Relaxed structures from a DFT study of CHNH adsorbed on Al/Ir-terminated IrAl(110)

They can include metastable forms and reference structures, such as a clean host or a free molecule. Learned potentials proposed many of the starting structures, and made any amorphous part.

A slab (Al32CH2Ir32N), relaxed in rev-vdW-DF2 with the first 32 atoms held:
68
Lattice="10.4141 0 0 -3.4714 9.8185 0 0 0 22.5" pbc="T T F"
Ir 0.868 1.227 6
Al 3.471 1.227 6
Ir 6.075 1.227 6
Al 8.678 1.227 6
Al 0 3.682 6
Ir 2.603 3.682 6
Al 5.207 3.682 6
Ir 7.81 3.682 6
Ir -0.868 6.136 6
Al 1.736 6.136 6
Ir 4.339 6.136 6
Al 6.943 6.136 6
Al -1.736 8.591 6
Ir 0.868 8.591 6
Al 3.471 8.591 6
Ir 6.075 8.591 6
Al 0 0 8.126
Ir 2.603 0 8.126
Al 5.207 0 8.126
Ir 7.81 0 8.126
Ir -0.868 2.455 8.126
Al 1.736 2.455 8.126
Ir 4.339 2.455 8.126
Al 6.943 2.455 8.126
Al -1.736 4.909 8.126
Ir 0.868 4.909 8.126
Al 3.471 4.909 8.126
Ir 6.075 4.909 8.126
Ir -2.603 7.364 8.126
Al 0 7.364 8.126
Ir 2.603 7.364 8.126
Al 5.207 7.364 8.126
Ir 0.891 1.23 10.198
Ir 6.063 1.233 10.197
Al -0.006 3.679 10.239
Ir 2.607 3.686 10.194
Ir 7.797 3.689 10.191
Ir 4.342 6.139 10.202
Ir -0.887 6.163 10.242
Ir 0.838 8.602 10.225
Al 3.461 8.593 10.248
Ir 6.086 8.571 10.23
Al 3.482 1.248 10.254
Al 8.668 1.228 10.278
Al 5.203 3.692 10.268
Al 1.738 6.134 10.284
Al 6.936 6.141 10.302
Al -1.735 8.598 10.287
Ir 4.323 2.471 12.271
Ir 9.532 2.49 12.266
Ir 0.838 4.843 12.259
Ir 6.052 4.903 12.294
Ir 2.63 7.4 12.271
Ir 4.258 9.809 12.275
Ir 2.49 0.027 12.381
Al 10.262 0.094 12.448
Al 8.632 4.891 12.421
Ir -2.655 7.519 12.396
Al 6.93 2.445 12.515
Al 3.434 4.93 12.51
Al 1.653 9.814 12.521
Al 1.718 2.451 12.558
Al 0.145 7.254 12.563
Al 5.197 7.363 12.557
N -1.109 7.463 14.036
C -1.558 8.765 13.989
H -1.347 6.896 14.859
H -2.112 9.114 14.872

A slab (Al32CH2Ir32N), relaxed in rev-vdW-DF2 with the first 32 atoms held:
68
Lattice="10.4141 0 0 -3.4714 9.8185 0 0 0 22.5" pbc="T T F"
Ir 0.868 1.227 6
Al 3.471 1.227 6
Ir 6.075 1.227 6
Al 8.678 1.227 6
Al 0 3.682 6
Ir 2.603 3.682 6
Al 5.207 3.682 6
Ir 7.81 3.682 6
Ir -0.868 6.136 6
Al 1.736 6.136 6
Ir 4.339 6.136 6
Al 6.943 6.136 6
Al -1.736 8.591 6
Ir 0.868 8.591 6
Al 3.471 8.591 6
Ir 6.075 8.591 6
Al 0 0 8.126
Ir 2.603 0 8.126
Al 5.207 0 8.126
Ir 7.81 0 8.126
Ir -0.868 2.455 8.126
Al 1.736 2.455 8.126
Ir 4.339 2.455 8.126
Al 6.943 2.455 8.126
Al -1.736 4.909 8.126
Ir 0.868 4.909 8.126
Al 3.471 4.909 8.126
Ir 6.075 4.909 8.126
Ir -2.603 7.364 8.126
Al 0 7.364 8.126
Ir 2.603 7.364 8.126
Al 5.207 7.364 8.126
Ir 0.831 1.243 10.213
Ir 6.077 1.223 10.198
Ir 2.576 3.715 10.212
Ir 7.839 3.651 10.214
Ir -0.826 6.122 10.213
Ir 4.34 6.137 10.202
Ir 0.869 8.592 10.202
Ir 6.071 8.591 10.198
Al 3.469 1.229 10.278
Al 8.663 1.205 10.303
Al -0.001 3.68 10.292
Al 5.207 3.681 10.257
Al 6.947 6.134 10.278
Al 1.752 6.159 10.293
Al -1.736 8.59 10.257
Al 3.469 8.587 10.265
Ir 4.363 2.476 12.271
Ir 6.056 4.884 12.273
Ir -2.593 7.394 12.272
Ir 2.619 7.386 12.295
Ir -0.887 9.793 12.273
Ir 4.308 9.775 12.293
Al 1.818 2.409 12.411
Ir -0.844 2.497 12.401
Ir 0.816 4.838 12.435
Al 8.608 4.972 12.415
Al 5.177 0.012 12.535
Al 6.948 2.429 12.505
Al 3.459 4.924 12.517
Al 5.228 7.34 12.535
Al 0.017 7.358 12.52
Al 6.916 9.816 12.502
N -0.36 3.128 14.348
C 0.395 4.199 14.3
H -0.633 2.725 15.25
H 0.724 4.648 15.251

A slab (Al32CH2Ir32N), relaxed in rev-vdW-DF2 with the first 32 atoms held:
68
Lattice="10.4141 0 0 -3.4714 9.8185 0 0 0 22.5" pbc="T T F"
Ir 0.868 1.227 6
Al 3.471 1.227 6
Ir 6.075 1.227 6
Al 8.678 1.227 6
Al 0 3.682 6
Ir 2.603 3.682 6
Al 5.207 3.682 6
Ir 7.81 3.682 6
Ir -0.868 6.136 6
Al 1.736 6.136 6
Ir 4.339 6.136 6
Al 6.943 6.136 6
Al -1.736 8.591 6
Ir 0.868 8.591 6
Al 3.471 8.591 6
Ir 6.075 8.591 6
Al 0 0 8.126
Ir 2.603 0 8.126
Al 5.207 0 8.126
Ir 7.81 0 8.126
Ir -0.868 2.455 8.126
Al 1.736 2.455 8.126
Ir 4.339 2.455 8.126
Al 6.943 2.455 8.126
Al -1.736 4.909 8.126
Ir 0.868 4.909 8.126
Al 3.471 4.909 8.126
Ir 6.075 4.909 8.126
Ir -2.603 7.364 8.126
Al 0 7.364 8.126
Ir 2.603 7.364 8.126
Al 5.207 7.364 8.126
Ir 0.905 1.211 10.213
Ir 6.073 1.231 10.198
Ir 2.608 3.681 10.198
Ir 7.81 3.681 10.202
Ir 4.339 6.135 10.201
Ir -0.91 6.151 10.212
Ir 0.839 8.622 10.214
Ir 6.102 8.557 10.212
Al 3.487 1.249 10.303
Al 8.681 1.225 10.277
Al 0.001 3.682 10.256
Al 5.21 3.686 10.265
Al 1.732 6.138 10.277
Al 6.927 6.114 10.292
Al -1.735 8.593 10.292
Al 3.471 8.592 10.256
Ir -0.849 2.479 12.272
Ir 4.37 2.498 12.293
Ir 0.857 4.879 12.271
Ir 6.06 4.888 12.295
Ir 2.622 7.389 12.272
Ir 4.315 9.797 12.271
Al 10.331 0.044 12.412
Al 0.071 7.3 12.415
Ir -2.552 7.435 12.435
Ir -0.894 9.776 12.401
Al 5.201 0.025 12.504
Al 6.973 2.442 12.534
Al 1.763 2.457 12.503
Al 3.45 4.933 12.534
Al 8.661 4.915 12.52
Al 5.219 7.349 12.517
C -2.122 8.067 14.3
N -1.362 9.134 14.348
H -1.084 9.535 15.249
H -2.452 7.619 15.251

A slab (Al32CH2Ir32N), relaxed in rev-vdW-DF2 with the first 32 atoms held:
68
Lattice="10.4141 0 0 -3.4714 9.8185 0 0 0 22.5" pbc="T T F"
Ir 0.868 1.227 6
Al 3.471 1.227 6
Ir 6.075 1.227 6
Al 8.678 1.227 6
Al 0 3.682 6
Ir 2.603 3.682 6
Al 5.207 3.682 6
Ir 7.81 3.682 6
Ir -0.868 6.136 6
Al 1.736 6.136 6
Ir 4.339 6.136 6
Al 6.943 6.136 6
Al -1.736 8.591 6
Ir 0.868 8.591 6
Al 3.471 8.591 6
Ir 6.075 8.591 6
Al 0 0 8.126
Ir 2.603 0 8.126
Al 5.207 0 8.126
Ir 7.81 0 8.126
Ir -0.868 2.455 8.126
Al 1.736 2.455 8.126
Ir 4.339 2.455 8.126
Al 6.943 2.455 8.126
Al -1.736 4.909 8.126
Ir 0.868 4.909 8.126
Al 3.471 4.909 8.126
Ir 6.075 4.909 8.126
Ir -2.603 7.364 8.126
Al 0 7.364 8.126
Ir 2.603 7.364 8.126
Al 5.207 7.364 8.126
Ir 0.896 1.196 10.213
Ir 6.048 1.261 10.212
Ir 2.645 3.667 10.212
Ir 7.811 3.683 10.202
Ir -0.872 6.137 10.198
Ir 4.34 6.137 10.202
Ir 0.83 8.607 10.213
Ir 6.077 8.587 10.198
Al 3.471 1.226 10.292
Al 8.679 1.226 10.257
Al 0.004 3.68 10.278
Al 5.223 3.704 10.293
Al 1.735 6.136 10.257
Al 6.94 6.133 10.265
Al -1.751 8.569 10.303
Al 3.469 8.594 10.278
Ir 7.836 0.021 12.271
Ir 9.529 2.429 12.273
Ir 0.88 4.939 12.271
Ir 6.091 4.931 12.296
Ir 2.586 7.338 12.273
Ir 7.78 7.32 12.293
Ir 2.631 0.04 12.401
Ir 4.289 2.382 12.435
Al 1.666 2.517 12.414
Al 1.819 9.773 12.413
Al 6.931 2.469 12.518
Al -1.714 4.885 12.535
Al 3.489 4.903 12.519
Al -0.026 7.361 12.503
Al 5.177 7.376 12.535
Al 6.949 9.792 12.504
N 3.096 0.685 14.349
C 3.853 1.754 14.3
H 2.818 0.285 15.25
H 4.177 2.207 15.251

A slab (Al32CH2Ir32N), relaxed in rev-vdW-DF2 with the first 32 atoms held:
68
Lattice="10.4141 0 0 -3.4714 9.8185 0 0 0 22.5" pbc="T T F"
Ir 0.868 1.227 6
Al 3.471 1.227 6
Ir 6.075 1.227 6
Al 8.678 1.227 6
Al 0 3.682 6
Ir 2.603 3.682 6
Al 5.207 3.682 6
Ir 7.81 3.682 6
Ir -0.868 6.136 6
Al 1.736 6.136 6
Ir 4.339 6.136 6
Al 6.943 6.136 6
Al -1.736 8.591 6
Ir 0.868 8.591 6
Al 3.471 8.591 6
Ir 6.075 8.591 6
Al 0 0 8.126
Ir 2.603 0 8.126
Al 5.207 0 8.126
Ir 7.81 0 8.126
Ir -0.868 2.455 8.126
Al 1.736 2.455 8.126
Ir 4.339 2.455 8.126
Al 6.943 2.455 8.126
Al -1.736 4.909 8.126
Ir 0.868 4.909 8.126
Al 3.471 4.909 8.126
Ir 6.075 4.909 8.126
Ir -2.603 7.364 8.126
Al 0 7.364 8.126
Ir 2.603 7.364 8.126
Al 5.207 7.364 8.126
Ir 0.865 1.229 10.196
Ir 6.042 1.243 10.228
Ir 2.64 3.66 10.207
Ir 7.81 3.688 10.197
Ir -0.868 6.135 10.194
Ir 4.341 6.137 10.198
Ir 0.869 8.598 10.207
Ir 6.072 8.592 10.191
Al 3.473 1.221 10.304
Al 8.672 1.228 10.259
Al 0.007 3.682 10.274
Al 5.212 3.696 10.287
Al 1.734 6.128 10.257
Al 6.945 6.143 10.264
Al -1.744 8.579 10.264
Al 3.461 8.594 10.28
Ir 7.804 0.019 12.257
Ir 9.533 2.448 12.275
Ir 0.864 4.919 12.267
Ir 6.094 4.947 12.278
Ir 2.582 7.337 12.272
Ir 7.795 7.358 12.281
Ir -0.91 9.782 12.257
Ir 4.255 2.479 12.418
Al 6.938 2.473 12.43
Al 1.685 2.464 12.489
Al -1.721 4.918 12.532
Al 3.466 4.917 12.505
Al -0.019 7.346 12.52
Al 5.191 7.388 12.512
Al 6.919 9.806 12.529
Al 1.753 9.713 12.752
C 4.652 1.899 14.297
N 5.027 0.665 14.534
H 4.532 2.577 15.158
H 5.196 0.369 15.501
